Relaxed structures: amorphous SiO2/HfO2 with an oxide layer of 50% Al and 50% Li

Each slab has the added oxide between SiO2 below and HfO2 above. Learned potentials melted, quenched and relaxed it. DFT then relaxed only its middle, for up to 12 steps.

A slab (Al4Hf24Li4O104Si24), relaxed in r2SCAN:
160
Lattice="10.5 0 0 0 10.5 0 0 0 28" pbc="T T F"
O 7.487 4.775 5.252
O 4.785 4.361 5.361
O 6.222 2.207 5.524
O 2.153 3.563 5.721
O 9.976 4.324 5.685
O 9.567 6.902 5.717
Si 6.265 3.812 5.81
O 1.538 8.068 5.937
O 0.274 1.742 6.011
Si 8.825 5.439 6.014
O 9.984 9.557 6.106
O 6.051 10.086 6.084
O 8.296 1.01 6.177
Si 3.409 4.463 6.244
Si 0.625 3.317 6.255
O 2.889 5.972 6.265
O 4.306 8.141 6.341
Si 6.728 1.001 6.507
Si 10.488 8.053 6.455
Si 9.77 0.587 6.598
Si 2.859 7.511 6.705
Si 5.507 8.925 7.087
O 6.395 3.799 7.43
O 8.242 5.737 7.501
O 6.797 7.999 7.525
O 0.604 3.731 7.809
O 3.838 4.085 7.778
O 6.477 1.127 8.135
O 0.049 7.833 8.106
O 9.853 0.628 8.205
Si 7.15 6.618 8.318
O 2.609 7.785 8.289
Si 5.287 4.387 8.44
O 4.895 9.647 8.405
O 5.663 5.964 8.506
Si 1.237 8.034 9.124
Si 5.606 0.338 9.217
O 1.325 1.624 9.441
Si 0.845 3.184 9.356
Si 0.287 0.367 9.536
O 1.31 9.585 9.571
O 8.154 7.004 9.669
O 5.106 3.915 9.927
O 4.628 1.339 10.011
O 1.977 4.167 10.03
O 0.622 7.006 10.219
O 6.56 10.144 10.285
O 10.067 3.077 10.387
Si 9.497 6.747 10.633
O 9.867 0.073 10.846
Si 4.864 2.677 10.919
O 9.389 5.265 11.105
Si 2.391 4.081 11.608
O 3.423 2.797 11.741
Si 9.94 3.934 11.8
Si 6.294 9.742 11.825
O 6.108 2.845 11.871
O 9.599 7.565 12.04
O 5.192 8.549 11.995
Li 3.215 8.865 12.048
O 7.8 9.309 12.229
O 3.209 5.285 12.325
Si 9.066 10.347 12.258
O 0.987 3.916 12.385
O 5.753 0.477 12.706
O 8.5 1.243 12.732
Al 6.888 1.813 12.995
O 1.7 8.195 12.955
O 9.04 3.751 13.101
Si 0.091 8.118 13.193
O 10.026 9.645 13.404
Li 3.907 2.101 13.573
Al 5.291 7.911 13.631
O 5.334 6.221 13.655
Si 3.993 5.332 13.778
O 4.361 3.848 14.307
O 3.755 8.675 14.399
O 6.885 2.488 14.582
O 6.141 9.13 14.59
O 0.138 7.361 14.665
Al 2.142 7.708 14.684
O 3.026 6.161 14.822
O 3.936 0.765 14.879
Hf 8.768 3.365 15.069
Si 4.75 9.873 15.061
O 10.394 2.186 15.242
Li 8.691 8.871 15.211
Al 5.723 3.6 15.451
O 7.113 4.73 15.635
O 9.411 4.737 16.515
O 1.907 7.889 16.454
O 8.536 7.386 16.585
O 8.957 10.072 16.599
O 5.235 2.373 16.732
O 4.886 10.025 16.688
O 1.673 0.264 16.818
O 4.942 4.938 16.768
Hf 10.436 6.489 16.83
O 5.175 7.457 16.756
Hf 10.192 1.147 16.89
O 8.428 2.283 16.881
O 1.653 5.284 16.86
Hf 6.819 6.317 16.927
Hf 3.533 1.12 16.988
Hf 3.421 6.413 17.123
Li 6.889 1.357 17.525
O 3.142 2.741 18.128
O 0 7.944 18.247
Hf 1.662 9.208 18.25
O 0.042 2.679 18.279
Hf 8.635 3.733 18.313
Hf 8.627 9.023 18.272
Hf 5.139 3.688 18.365
Hf 1.541 4.002 18.383
Hf 5.268 8.92 18.378
O 6.951 7.823 18.511
O 3.366 7.945 18.524
O 7.002 5.223 18.591
O 3.482 0.024 18.728
O 6.901 10.333 18.713
O 6.864 2.788 18.779
O 3.411 5.221 18.808
O 10.35 5.294 18.766
O 10.406 10.426 18.773
O 1.662 4.089 20.417
O 5.165 4.086 20.416
O 8.66 4.088 20.414
O 1.667 9.339 20.421
O 5.16 9.337 20.415
O 8.662 9.336 20.418
O 1.662 1.366 20.613
O 5.16 1.365 20.614
O 8.662 1.363 20.612
O 1.663 6.617 20.612
O 5.163 6.614 20.61
O 8.663 6.616 20.612
Hf 3.411 0.251 20.903
Hf 6.91 0.252 20.9
Hf 10.412 0.253 20.902
Hf 3.412 5.502 20.898
Hf 6.912 5.502 20.898
Hf 10.412 5.504 20.899
Hf 1.662 2.839 22.002
Hf 5.162 2.839 22.002
Hf 8.661 2.84 21.999
Hf 1.664 8.088 22.004
Hf 5.163 8.089 22
Hf 8.663 8.089 22.003
O 3.41 1.693 22.429
O 6.912 1.694 22.424
O 10.411 1.694 22.427
O 3.413 4.134 22.374
O 6.912 4.136 22.376
O 10.409 4.136 22.373
O 3.414 6.941 22.425
O 6.913 6.943 22.424
O 10.413 6.943 22.426
O 3.415 9.384 22.38
O 6.91 9.385 22.374
O 10.411 9.385 22.378

A slab (Al4Hf24Li4O104Si24), relaxed in r2SCAN:
160
Lattice="10.5 0 0 0 10.5 0 0 0 28" pbc="T T F"
O 8.751 1.072 5.365
O 0.899 1.515 5.482
O 9.747 3.645 5.572
O 7.981 8.925 5.642
O 6.188 0.344 5.843
O 9.071 6.394 5.849
O 3.649 1.097 5.897
Si 9.928 2.061 5.952
Si 7.746 10.481 6.082
O 7.373 4.471 6.221
Si 8.949 4.845 6.354
Si 2.13 1.106 6.48
Si 8.864 7.868 6.524
O 10.311 8.581 6.603
Si 5.07 1.144 6.695
O 5.533 2.681 6.861
O 1.906 10.106 7.057
Si 6.373 3.944 7.372
O 9.815 1.931 7.581
O 2.064 2.247 7.613
O 8.029 0.079 7.688
O 5.334 5.141 7.713
Si 0.784 9.171 7.74
O 9.45 4.824 7.911
O 8.181 7.773 8.009
O 4.922 0.519 8.195
O 1.421 7.861 8.425
Si 9.256 0.728 8.52
O 7.304 3.575 8.665
O 10.433 10.126 8.752
O 3.167 4.187 8.862
Si 4.35 5.271 8.981
Si 2.384 2.801 9.077
O 3.718 6.763 9.061
Si 8.518 4.514 9.214
Si 7.849 7.46 9.516
Si 2.645 7.907 9.545
Si 4.172 0.306 9.61
O 3.338 9.391 9.578
O 3.241 1.624 9.846
O 7.931 5.895 9.786
O 8.739 1.195 9.962
O 1.095 3.018 9.963
O 5.307 4.846 10.2
O 6.389 7.855 10.153
O 8.981 8.308 10.293
O 9.307 3.971 10.489
O 5.206 0.261 10.881
O 1.989 7.697 11.041
Si 0.125 3.37 11.18
Si 8.799 1.253 11.602
Si 5.04 4.846 11.786
O 3.425 5.155 11.805
Si 6.143 7.652 11.753
Si 9.01 8.668 11.85
O 10.178 2.057 11.99
O 9.114 10.23 12.121
O 0.864 4.399 12.177
O 7.516 1.887 12.253
O 5.854 6.174 12.31
O 4.944 8.609 12.279
O 7.576 8.093 12.433
Si 5.015 10.239 12.411
Si 1.359 7.791 12.547
O 10.225 7.851 12.523
O 5.428 3.523 12.566
Si 2.215 4.985 12.86
O 3.706 0.498 12.998
Li 3.985 2.475 13.289
O 1.774 6.462 13.398
O 1.775 9.05 13.447
O 6.137 10.484 13.548
Al 6.746 2.667 13.673
Al 2.32 0.078 13.91
O 2.773 4.003 13.991
O 7.699 3.994 14.212
Li 7.821 7.847 14.214
Li 9.409 4.76 14.743
O 1.463 1.204 14.771
O 7.789 1.45 14.904
O 5.155 2.635 14.911
O 8.241 9.378 14.929
Si 7.115 10.474 14.864
Al 6.895 5.245 15.028
O 8.249 6.372 14.984
O 5.139 5.517 15.12
Li 10.039 9.498 15.193
Al 3.947 4.128 15.284
O 6.201 10.407 16.258
O 10.25 2.847 16.498
O 3.206 2.879 16.48
O 10.314 8.056 16.549
O 3.235 0.268 16.581
O 10.236 0.264 16.631
O 3.103 5.373 16.564
O 10.336 5.533 16.593
O 3.2 7.934 16.595
O 6.63 7.752 16.716
Hf 1.45 1.568 16.752
Hf 4.89 1.614 16.833
O 6.99 5.178 16.805
Hf 8.652 1.678 16.879
Hf 4.871 6.768 16.954
Hf 8.547 6.815 16.958
Hf 1.463 6.862 17.011
O 6.762 2.356 17.068
Hf 10.272 4.213 18.147
Hf 6.635 9.361 18.105
Hf 3.217 9.458 18.137
Hf 3.151 4.149 18.225
Hf 10.215 9.454 18.168
Hf 6.754 3.943 18.299
O 8.465 8.37 18.33
O 1.471 3.041 18.35
O 4.849 3.042 18.374
O 8.625 3.067 18.445
O 1.471 8.307 18.434
O 4.908 8.302 18.425
O 1.487 0.349 18.545
O 8.399 0.357 18.477
O 5.009 0.333 18.565
O 1.503 5.628 18.631
O 4.917 5.583 18.575
O 8.629 5.638 18.653
O 3.23 4.472 20.279
O 6.731 4.473 20.277
O 10.238 4.479 20.282
O 3.232 9.724 20.275
O 6.736 9.722 20.276
O 10.23 9.729 20.277
O 3.233 1.749 20.472
O 6.735 1.749 20.471
O 10.233 1.756 20.468
O 3.233 6.998 20.474
O 6.735 6.999 20.472
O 10.235 7.005 20.471
Hf 1.481 0.638 20.757
Hf 4.982 0.636 20.759
Hf 8.485 0.637 20.761
Hf 1.483 5.886 20.766
Hf 4.983 5.885 20.763
Hf 8.485 5.888 20.762
Hf 3.232 3.221 21.863
Hf 6.734 3.22 21.861
Hf 10.234 3.222 21.863
Hf 3.234 8.472 21.859
Hf 6.735 8.472 21.86
Hf 10.234 8.475 21.861
O 1.483 4.516 22.242
O 4.982 4.514 22.235
O 8.481 4.514 22.233
O 1.482 9.767 22.23
O 4.983 9.765 22.232
O 8.482 9.765 22.236
O 1.481 2.073 22.287
O 4.984 2.073 22.285
O 8.485 2.073 22.289
O 1.483 7.326 22.29
O 4.984 7.324 22.286
O 8.485 7.324 22.288

A slab (Al4Hf24Li4O104Si24), relaxed in r2SCAN:
160
Lattice="10.5 0 0 0 10.5 0 0 0 29" pbc="T T F"
O 8.5 3.417 5.373
O 6.526 1.433 5.891
Si 7.221 2.867 6.292
O 3.839 0.305 6.461
O 5.876 3.805 6.505
Si 9.366 3.855 6.762
Si 5.399 0.698 6.857
O 9.153 5.465 6.915
O 0.466 3.497 6.982
O 6.089 9.77 7.125
O 1.533 9.385 7.312
Si 2.679 0.043 7.608
O 8.234 2.994 7.644
O 3.312 3.668 7.605
O 7.688 7.738 7.703
O 1.906 1.447 7.84
Si 4.943 3.433 7.816
Si 1.785 3.06 7.907
O 5.182 1.82 8.048
Si 8.811 6.591 8.035
O 10.291 7.312 8.228
Si 6.584 8.789 8.292
Si 1.046 8.331 8.491
O 2.461 7.602 8.934
O 5.242 8.067 8.915
O 5.672 4.279 8.996
O 3.459 9.999 8.955
O 8.081 5.749 9.233
O 7.314 9.8 9.341
O 1.367 3.552 9.404
Si 3.756 8.474 9.486
O 0.505 9.265 9.705
Si 7.027 4.673 9.854
O 7.679 3.298 10.431
O 10.127 2.447 10.92
Si 0.686 3.702 10.891
Si 7.569 9.767 10.926
O 6.561 5.593 11.116
O 3.88 8.489 11.085
O 8.763 8.682 11.097
Si 10.394 8.881 11.16
O 7.876 0.814 11.309
O 10.33 5.044 11.297
Si 8.586 2.313 11.372
O 0.468 7.493 11.715
O 6.402 8.998 11.779
Li 5.417 1.892 11.888
O 4.173 5.008 11.855
O 1.819 3.759 12.005
Li 7.503 7.165 11.978
O 0.066 10.16 12.078
Si 4.799 9.058 12.318
Si 5.684 5.081 12.394
O 4.608 0.142 12.507
Si 10.363 6.187 12.496
O 3.94 2.587 12.681
O 6.204 3.575 12.756
Si 3.214 4.018 12.774
O 8.524 2.638 12.95
O 8.863 6.447 13.049
O 1.85 1.07 13.231
Al 3.517 1.119 13.447
Si 0.688 0.052 13.525
O 6.086 6.096 13.568
O 4.472 8.225 13.624
O 0.767 5.887 13.82
Si 7.279 3.109 13.905
O 3.274 4.685 14.203
O 1.136 9.22 14.347
O 10.062 0.636 14.526
Li 8.251 0.663 14.612
Al 5.149 7.078 14.741
O 6.803 1.87 14.8
O 7.657 4.333 14.787
Hf 8.122 6.193 15.033
O 3.749 1.196 15.187
O 6.745 7.826 15.203
Si 0.476 6.105 15.432
O 10.02 7.458 15.576
O 8.415 9.726 15.779
O 2.064 3.155 15.916
O 9.768 5.078 15.866
Hf 10.401 9.504 15.888
O 5.809 10.162 15.917
Al 3.287 4.629 15.981
Li 0.227 3.408 16.14
O 4.589 6.088 16.085
Si 2.58 1.699 16.214
Si 6.972 9.125 16.216
O 4.913 3.555 16.379
O 1.757 5.798 16.366
O 1.414 0.6 16.514
Hf 5.514 1.566 16.463
O 7.381 5.916 16.89
O 3.501 1.574 17.618
Hf 5.654 5.057 17.633
O 7.089 8.641 17.708
O 0.466 9.148 17.838
O 7.263 3.683 17.939
O 0.209 3.789 17.997
O 3.228 4.504 17.97
O 3.542 9.079 17.958
Hf 8.857 5.041 18.157
O 6.146 1.278 18.289
Hf 2.12 10.3 18.341
Al 1.552 5.277 18.37
O 10.456 6.28 18.401
O 5.277 6.582 18.948
O 8.99 1.405 19.177
Hf 3.403 2.97 19.342
O 2.114 6.712 19.324
O 8.001 6.231 19.412
O 1.822 1.479 19.489
Hf 7.255 2.388 19.456
Hf 3.796 7.821 19.462
Hf 0.214 7.923 19.489
Hf 7.091 7.951 19.512
Hf 0.034 2.534 19.562
O 5.283 3.621 19.772
O 8.917 3.853 19.981
O 1.796 4.035 19.985
O 8.925 8.837 19.967
O 1.838 9.176 20.02
O 5.381 9.016 20.076
O 0.111 2.669 21.63
O 3.609 2.661 21.632
O 7.105 2.665 21.634
O 0.11 7.918 21.631
O 3.61 7.913 21.623
O 7.11 7.917 21.627
O 0.108 5.196 21.828
O 3.609 5.187 21.819
O 7.111 5.192 21.822
O 0.111 10.445 21.817
O 3.611 10.44 21.825
O 7.112 10.444 21.82
Hf 1.857 4.077 22.114
Hf 5.36 4.072 22.113
Hf 8.861 4.079 22.115
Hf 1.86 9.327 22.109
Hf 5.362 9.326 22.109
Hf 8.861 9.328 22.11
Hf 0.112 1.412 23.212
Hf 3.611 1.41 23.216
Hf 7.111 1.41 23.215
Hf 0.111 6.666 23.216
Hf 3.611 6.66 23.207
Hf 7.111 6.663 23.21
O 1.859 0.262 23.638
O 5.363 0.263 23.637
O 8.861 0.262 23.638
O 1.856 2.704 23.588
O 5.356 2.705 23.592
O 8.862 2.704 23.585
O 1.862 5.515 23.639
O 5.36 5.514 23.633
O 8.858 5.515 23.644
O 1.862 7.956 23.582
O 5.359 7.955 23.581
O 8.86 7.957 23.583

A slab (Al4Hf24Li4O104Si24), relaxed in r2SCAN:
160
Lattice="10.5 0 0 0 10.5 0 0 0 28" pbc="T T F"
O 8.848 3.365 5.344
O 1.021 2.878 5.364
O 9.662 0.844 5.494
O 3.728 3.622 5.529
O 8.934 8.699 5.491
O 1.872 5.429 5.551
O 8.555 5.945 5.573
O 5.6 1.878 5.832
O 6.349 4.383 5.825
Si 10.038 2.383 5.884
Si 2.183 3.877 5.959
Si 7.954 4.515 6.09
O 3.03 7.819 6.178
Si 8.817 10.15 6.226
Si 5.149 3.364 6.277
Si 9.135 7.288 6.293
O 4.617 9.996 6.346
O 7.244 10.468 6.343
Si 1.817 6.752 6.506
O 0.26 7.228 6.47
Si 5.798 0.552 6.722
Si 4.233 8.568 7.013
O 5.679 7.827 7.208
O 10.024 2.492 7.511
O 2.139 3.711 7.58
O 8.171 4.303 7.705
O 8.223 7.359 7.651
O 9.385 9.998 7.727
O 4.959 3.397 7.905
O 2.187 6.271 8.017
O 5.723 0.973 8.305
Si 6.803 7.678 8.377
Si 9.48 3.697 8.453
O 3.749 8.803 8.527
O 1.15 9.013 8.524
O 0.044 4.913 8.556
Si 1.66 4.864 8.612
Si 10.202 9.527 9.008
Si 5.418 2.364 9.101
O 6.23 6.452 9.339
Si 2.475 9.322 9.405
O 2.576 0.445 9.455
O 7.08 8.851 9.462
O 9.587 8.25 9.827
O 9.294 3.135 9.919
O 10.129 0.287 10.049
O 6.721 2.881 9.957
O 2.305 4.888 10.105
O 4.33 2.133 10.274
Si 8.184 8.419 10.611
Si 2.933 1.372 10.717
Si 8.034 2.975 10.875
O 2.211 8.733 10.873
O 1.826 2.532 10.954
Si 6.181 6.517 10.969
O 7.67 7.08 11.374
Li 3.036 7.192 11.444
Si 9.45 0.315 11.524
Si 2.116 4.03 11.492
O 5.092 7.638 11.494
O 5.762 5.12 11.626
O 8.37 9.626 11.621
O 8.32 1.554 11.693
O 3.081 0.569 12.092
O 8.262 3.995 12.117
O 0.841 4.587 12.272
O 3.473 4.148 12.386
O 0.086 0.304 12.632
Li 4.793 1.119 12.663
Si 5.039 4.331 12.892
Si 4.85 8.463 12.913
Al 9.858 4.234 13.034
Hf 1.746 9.499 12.966
O 5.77 2.852 13.065
O 5.496 9.947 13.071
O 3.301 8.205 13.187
Hf 7.729 2.319 13.744
O 0.452 8.148 13.68
O 9.69 2.708 13.881
O 8.178 8.882 13.992
O 5.712 7.851 14.14
O 5.135 5.202 14.229
O 9.437 5.486 14.239
Li 0.394 1.281 14.329
Al 6.637 9.515 14.48
O 2.004 10.36 14.739
O 7.159 0.763 14.768
Hf 9.383 7.723 14.751
O 7.459 3.694 15.148
Si 8.35 5.027 15.407
O 7.567 6.418 15.521
Li 5.65 1.75 15.643
Hf 5.454 6.614 15.705
O 6.504 9.204 16.267
O 4.215 1.008 16.518
O 9.422 8.72 16.517
O 4.02 8.199 16.558
Hf 2.744 10.116 16.576
O 9.142 4.533 16.721
O 3.88 5.621 16.67
O 9.114 1.645 16.825
Hf 7.872 10.438 17.162
O 6.718 1.717 17.291
Al 7.922 3.103 17.326
O 1.344 0.621 17.445
Al 2.757 6.978 17.378
O 1.117 6.235 17.53
O 6.54 4.215 17.595
O 1.768 8.542 17.573
O 6.049 6.804 17.725
Hf 10.393 8.325 18.245
Hf 5.02 1.35 18.328
Hf 0.004 1.677 18.318
O 1.02 3.338 18.289
Hf 10.381 4.93 18.318
Hf 4.96 4.988 18.317
Hf 5.287 8.551 18.274
O 6.518 10.134 18.646
O 3.878 10.14 18.722
O 9.312 10.145 18.707
O 4.141 3.147 18.779
O 8.932 3.215 18.842
O 9.313 6.732 18.81
O 3.751 6.84 18.881
O 10.33 1.462 20.435
O 10.331 4.957 20.438
O 10.331 8.463 20.436
O 5.083 1.465 20.454
O 5.081 4.964 20.453
O 5.084 8.459 20.453
O 2.555 1.461 20.641
O 7.802 1.458 20.638
O 2.557 4.958 20.644
O 7.802 4.96 20.632
O 2.558 8.463 20.643
O 7.803 8.458 20.629
Hf 3.673 3.209 20.939
Hf 8.92 3.21 20.916
Hf 3.674 6.711 20.937
Hf 8.921 6.709 20.916
Hf 3.672 10.212 20.936
Hf 8.919 10.209 20.915
Hf 1.079 1.459 22.024
Hf 6.338 1.457 22.036
Hf 1.083 4.956 22.026
Hf 6.338 4.959 22.033
Hf 1.082 8.46 22.024
Hf 6.34 8.456 22.031
O 5.044 3.213 22.413
O 7.486 3.21 22.449
O 10.288 3.208 22.391
O 5.043 6.71 22.413
O 7.487 6.709 22.447
O 10.289 6.71 22.391
O 5.043 10.212 22.408
O 7.486 10.203 22.45
O 10.287 10.215 22.39
O 2.23 3.206 22.461
O 2.229 6.709 22.453
O 2.228 10.209 22.457

A slab (Al4Hf24Li4O104Si24), relaxed in r2SCAN:
160
Lattice="10.5 0 0 0 10.5 0 0 0 28" pbc="T T F"
O 0.058 4.29 5.176
O 0.013 8.662 5.168
O 8.322 10.027 5.246
O 9.067 2.102 5.284
O 1.52 6.485 5.418
O 8.272 7.332 5.441
O 2.605 4.09 5.541
O 2.578 8.879 5.507
O 6.614 1.457 5.565
O 8.034 4.657 5.638
Si 9.26 3.594 5.844
Si 9.034 8.709 5.817
Si 8.101 0.973 5.92
Si 1.323 4.971 5.915
Si 1.286 8.006 5.896
O 4.821 10.1 5.931
O 4.25 2.17 6.025
O 4.728 7.453 6.062
Si 5.319 1.043 6.421
O 4.949 4.838 6.363
Si 8.076 6.075 6.445
Si 3.943 8.838 6.357
Si 3.852 3.66 6.453
Si 5.199 6.271 7.067
O 6.773 6.34 7.329
O 9.126 8.83 7.442
O 8.233 0.871 7.543
O 9.481 3.463 7.462
O 1.112 4.947 7.543
O 9.29 6.03 7.526
O 1.049 8.034 7.508
O 3.565 8.89 7.936
O 5.707 0.946 8.011
O 3.523 3.583 8.013
Si 10.117 4.784 8.166
Si 10.39 8.672 8.444
O 4.507 6.543 8.515
Si 7.152 0.854 8.762
O 1.491 1.993 8.79
O 0.291 10.201 8.804
Si 2.684 3.025 9.237
Si 3.79 7.904 9.199
O 7.215 2.237 9.62
Si 0.522 0.993 9.672
O 7.464 10.111 9.746
O 10.213 4.61 9.755
O 10.318 7.816 9.786
O 2.296 4.464 9.925
O 9.68 1.747 10.128
O 2.574 7.441 10.141
O 4.743 8.768 10.206
O 3.353 2.283 10.57
Si 8.312 2.274 10.826
Si 0.936 4.519 10.829
Li 3.819 5.471 10.798
O 1.359 0.636 11.038
Al 1.021 7.481 10.999
Si 7.714 10.061 11.366
O 8.357 3.688 11.53
Si 2.137 1.904 11.668
O 1.073 3.146 11.691
O 0.992 5.837 11.697
O 5.265 6.814 11.745
Si 5.147 8.445 11.741
O 9.07 9.344 11.801
O 7.779 1.116 11.863
O 6.531 9.225 12.034
Li 4.858 2.675 12.129
O 4.585 4.45 12.401
O 0.672 8.165 12.61
O 2.855 1.632 13.047
Si 5.26 5.75 13.01
O 4.242 8.852 13.001
Al 8.13 4.326 13.097
Si 9.947 9.072 13.152
O 6.867 5.587 13.388
Li 0.654 6.387 13.479
O 9.313 5.502 13.75
O 10.364 10.452 13.832
O 5.285 1.645 13.862
O 7.821 3.14 14.279
O 4.431 6.389 14.264
O 9.005 8.244 14.28
Si 3.764 1.371 14.36
O 0.172 3.064 14.38
Al 7.994 6.638 14.472
Al 6.727 1.94 14.821
O 6.646 7.8 14.83
O 7.818 0.563 14.885
Hf 4.628 8.358 14.905
O 3.512 10.398 14.985
Hf 9.942 1.419 15.123
Li 3.369 4.938 15.051
O 1.309 5.832 15.264
O 3.425 2.525 15.472
Hf 10.073 4.568 15.49
Hf 7.731 9.284 15.799
O 1.095 1.079 16.118
O 8.408 5.856 16.069
O 5.779 9.543 16.286
O 3.17 8.142 16.364
O 0.659 8.788 16.511
O 6.241 2.23 16.587
O 9.263 2.863 16.595
O 4.558 4.692 16.704
Hf 2.246 10.186 16.668
Hf 1.466 6.976 16.941
O 9.039 0.206 17.02
Hf 4.306 2.67 17.211
O 0.095 5.294 17.362
O 8.436 8.188 17.424
O 3.877 0.628 17.683
Hf 7.989 1.966 17.783
Hf 9.025 6.291 18.001
O 5.355 7.431 18.091
Hf 10.04 9.385 18.235
Hf 4.409 5.732 18.335
Hf 5.23 9.448 18.269
O 6.721 0.261 18.543
O 7.549 3.868 18.622
O 0.154 7.45 18.555
O 1.382 10.191 18.584
O 2.635 6.555 18.673
O 3.43 3.697 18.787
O 8.782 1.408 19.615
O 3.873 9.526 19.844
O 0.893 1.911 19.931
O 0.613 5.16 20.081
O 8.825 6.221 20.05
O 8.997 9.052 20.106
O 5.408 5.435 20.166
O 6.312 8.809 20.248
Hf 2.201 0.258 20.447
Hf 1.915 3.604 20.412
Hf 6.899 3.917 20.433
Hf 7.341 0.155 20.515
O 6.205 1.995 20.588
Hf 1.807 6.865 20.669
O 1.349 8.834 20.784
O 3.228 2.154 20.939
Hf 7.479 7.338 21.195
Hf 9.899 1.84 21.358
O 2.843 5.061 21.418
O 8.533 3.335 21.479
Hf 9.688 5.148 21.575
Hf 4.687 8.975 21.65
Hf 10.072 9.118 21.816
O 7.409 5.411 21.881
O 3.391 7.388 21.877
O 8.721 0.296 22.023
O 0.72 0.39 21.968
Hf 4.814 1.745 22.021
O 0.495 3.528 22
Hf 4.697 5.648 21.981
O 6.005 0.056 22.141
O 0.271 6.808 22.061
O 3.492 0.037 22.18
O 5.776 7.361 22.414
O 5.145 3.695 22.495
O 8.538 8.096 22.588

A slab (Al4Hf24Li4O104Si24), relaxed in r2SCAN:
160
Lattice="10.5 0 0 0 10.5 0 0 0 28" pbc="T T F"
O 4.976 3.59 5.342
O 7.311 4.863 5.394
O 5.118 6.359 5.403
O 5.819 0.955 5.544
O 6.064 8.851 5.455
O 8.697 2.614 5.648
O 8.28 0.032 5.675
O 0.345 1.408 5.721
O 3.318 1.573 5.821
Si 5.746 4.946 5.859
Si 4.845 2.131 6.094
Si 5.002 7.804 6.132
O 3.46 8.271 6.058
Si 6.719 10.214 6.079
Si 9.296 1.217 6.224
Si 8.514 4.124 6.206
O 9.864 5.05 6.152
Si 1.825 1.175 6.399
O 1.703 10.051 6.404
O 1.164 7.209 6.609
Si 2.095 8.552 6.884
Si 0.31 5.913 7.184
O 5.679 4.941 7.491
O 5.481 2.404 7.604
O 1.847 2.175 7.687
O 7.958 3.794 7.703
O 5.318 7.782 7.732
O 6.62 9.999 7.717
O 9.252 0.925 7.854
O 1.253 4.799 7.916
Si 6.4 3.652 8.175
O 9.771 6.56 8.209
O 2.117 8.838 8.483
Si 1.799 3.466 8.665
Si 5.643 9.071 8.666
O 8.858 8.914 8.883
O 4.357 10.012 8.983
Si 9.273 10.406 9.057
Si 9.383 7.429 9.523
O 3.048 3.835 9.622
O 0.717 2.83 9.736
Si 2.929 9.597 9.668
O 6.506 3.565 9.767
O 2.059 0.432 9.926
O 6.29 8.667 10.032
O 8.1 6.685 10.151
O 10.004 0.561 10.258
Si 0.913 1.412 10.505
O 10.45 7.785 10.641
O 3.159 8.623 10.915
Si 3.506 3.559 11.201
O 4.074 2.056 11.263
Si 6.27 3.923 11.328
O 4.796 4.538 11.461
O 8.037 9.803 11.489
Si 6.575 9.077 11.567
Si 7.824 6.507 11.75
O 7.314 4.989 11.944
O 1.099 1.635 12.042
O 5.567 10.14 12.167
O 6.571 2.585 12.253
O 6.758 7.619 12.272
Al 5.149 1.311 12.406
O 2.502 3.97 12.424
Si 0.004 7.784 12.436
O 9.216 6.716 12.529
O 1.531 7.199 12.474
Si 2.926 8.11 12.478
O 10.367 9.486 12.511
Si 8.928 10.234 12.805
O 3.931 6.953 12.995
O 8.796 1.274 13.109
Li 1.444 0.062 13.23
O 9.59 3.749 13.319
Al 8.085 2.852 13.437
O 2.799 9.351 13.441
Hf 0.843 2.984 13.568
O 4.45 1.358 13.978
Hf 3.126 5.516 14.133
O 8.369 9.435 14.104
O 10.446 7.688 14.289
O 1.001 1.26 14.596
O 1.4 4.619 14.618
Li 10.191 5.621 14.573
Li 3.982 10.051 14.662
O 7.255 3.48 14.82
O 4.47 4.281 14.879
Si 9.189 8.399 15.045
Al 4.14 2.575 15.104
O 8.052 7.447 15.668
O 2.884 6.611 15.868
O 2.745 2.43 16.16
O 10.038 9.2 16.231
O 5.214 2.323 16.492
O 0.005 2.773 16.516
Hf 6.458 4.105 16.468
O 0.128 6.225 16.51
O 2.2 9.735 16.48
O 5.09 9.772 16.458
Hf 1.233 1.139 16.555
O 5.674 6.184 16.626
Hf 1.396 7.813 16.614
Li 1.185 4.446 16.664
Hf 6.484 8.115 16.895
Al 6.269 0.888 17.142
O 7.476 10.055 17.139
O 7.448 2.235 17.389
O 8.144 4.692 17.378
O 2.788 4.504 17.88
Hf 3.992 6.111 17.87
Hf 3.76 2.744 18.049
Hf 9.238 2.878 17.97
Hf 9.333 6.181 17.994
Hf 3.695 9.724 18
O 2.733 7.801 18.118
Hf 9.159 9.528 18.071
O 7.967 7.786 18.244
O 10.194 0.852 18.274
O 2.605 1.024 18.252
O 5.268 4.298 18.399
O 0.062 7.988 18.443
O 5.186 0.851 18.541
O 5.202 8.001 18.476
O 10.385 4.489 18.587
O 4.039 2.673 20.134
O 9.29 2.669 20.133
O 4.041 6.166 20.128
O 9.289 6.171 20.129
O 4.039 9.682 20.126
O 9.287 9.681 20.125
O 1.314 2.671 20.332
O 6.564 2.668 20.323
O 1.311 6.168 20.326
O 6.563 6.164 20.329
O 1.312 9.672 20.322
O 6.561 9.667 20.326
Hf 0.196 0.921 20.617
Hf 5.446 0.918 20.614
Hf 0.198 4.418 20.62
Hf 5.446 4.415 20.62
Hf 0.199 7.921 20.613
Hf 5.452 7.916 20.616
Hf 2.782 2.669 21.72
Hf 8.029 2.665 21.715
Hf 2.784 6.168 21.711
Hf 8.034 6.165 21.714
Hf 2.783 9.673 21.71
Hf 8.034 9.67 21.711
O 1.63 0.918 22.144
O 4.072 0.921 22.088
O 6.878 0.918 22.14
O 9.321 0.917 22.09
O 1.633 4.422 22.146
O 4.074 4.42 22.092
O 6.882 4.413 22.145
O 9.321 4.42 22.088
O 1.637 7.921 22.134
O 4.075 7.922 22.081
O 6.887 7.916 22.14
O 9.326 7.922 22.082
